Relaxed surfaces of La2CoGaO6 (R-3)

Miller indices refer to the conventional cell with roughly a = 5.6 Å, c = 13.4 Å. A slab's termination, or an adsorbate's site, needn't be the most stable one. Unless it was free, the lattice is the bulk crystal's, which may come from another functional.

A (01-12) slab (3 Co, 3 Ga, 6 La and 18 O atoms), relaxed in r2SCAN+rVV10:
30
Lattice="5.3921 0 0 0 5.4552 0 0 0 27.1902" pbc="T T F"
O 2.85 3.18 7.839
La 2.85 5.323 8.181
O 4.203 1.26 9.546
O 1.527 1.267 9.585
Ga 2.863 2.699 9.651
Co 0.163 0.047 9.926
O 1.528 4.202 10.047
O 4.198 4.204 10.027
La 0.154 2.794 11.587
La 2.856 0.027 11.729
O 0.162 0.375 11.697
O 2.905 2.438 11.675
O 1.487 4.019 13.333
O 4.163 4.139 13.358
Ga 0.19 0 13.595
Co 2.886 2.728 13.595
O 1.609 1.316 13.832
O 4.286 1.436 13.857
O 2.868 3.017 15.515
O 0.218 5.081 15.493
La 2.916 5.428 15.462
La 0.226 2.662 15.603
O 4.245 1.253 17.143
O 1.575 1.252 17.163
Co 0.217 5.408 17.264
Ga 2.91 2.756 17.539
O 1.57 4.195 17.644
O 4.245 4.189 17.605
La 2.923 0.133 19.009
O 2.923 2.275 19.351

A (01-12) slab (5 Co, 5 Ga, 10 La and 30 O atoms), relaxed in r2SCAN+rVV10 with the first 18 atoms held:
50
Lattice="5.3921 0 0 0 5.4552 0 0 0 34.8595" pbc="T T F"
O 1.7 1.237 13.802
O 4.367 1.528 13.797
La 2.912 0 15.517
La 0.228 2.728 15.508
O 2.914 3.019 15.489
O 0.226 5.164 15.536
O 4.165 1.2 17.228
O 1.44 1.491 17.222
Co 0.254 0 17.43
Ga 2.95 2.728 17.43
O 4.46 3.964 17.637
O 1.735 4.255 17.632
La 2.988 0 19.343
O 0.281 0.291 19.324
O 2.986 2.436 19.37
La 0.279 2.728 19.351
O 1.532 3.927 21.062
O 4.2 4.219 21.057
O 2.832 3.183 7.833
La 2.826 5.329 8.183
O 1.496 1.287 9.586
O 4.171 1.258 9.567
Ga 2.84 2.708 9.644
Co 0.144 0.051 9.926
O 1.516 4.216 10.036
O 4.186 4.204 10.011
La 0.124 2.784 11.563
La 2.833 0.035 11.731
O 0.165 0.354 11.703
O 2.895 2.463 11.667
O 1.399 3.932 13.368
O 4.083 4.223 13.398
Ga 0.189 0.001 13.628
Co 2.889 2.733 13.577
Ga 0.319 5.454 21.231
Co 3.01 2.723 21.282
O 1.817 1.232 21.462
O 4.5 1.524 21.491
La 3.067 5.42 23.128
O 3.005 2.992 23.192
O 0.343 5.101 23.156
La 0.384 2.671 23.296
O 4.383 1.239 24.824
O 1.713 1.252 24.848
Co 0.363 5.405 24.933
Ga 3.06 2.748 25.215
O 1.729 4.197 25.292
O 4.404 4.168 25.273
La 3.074 0.126 26.677
O 3.068 2.272 27.027
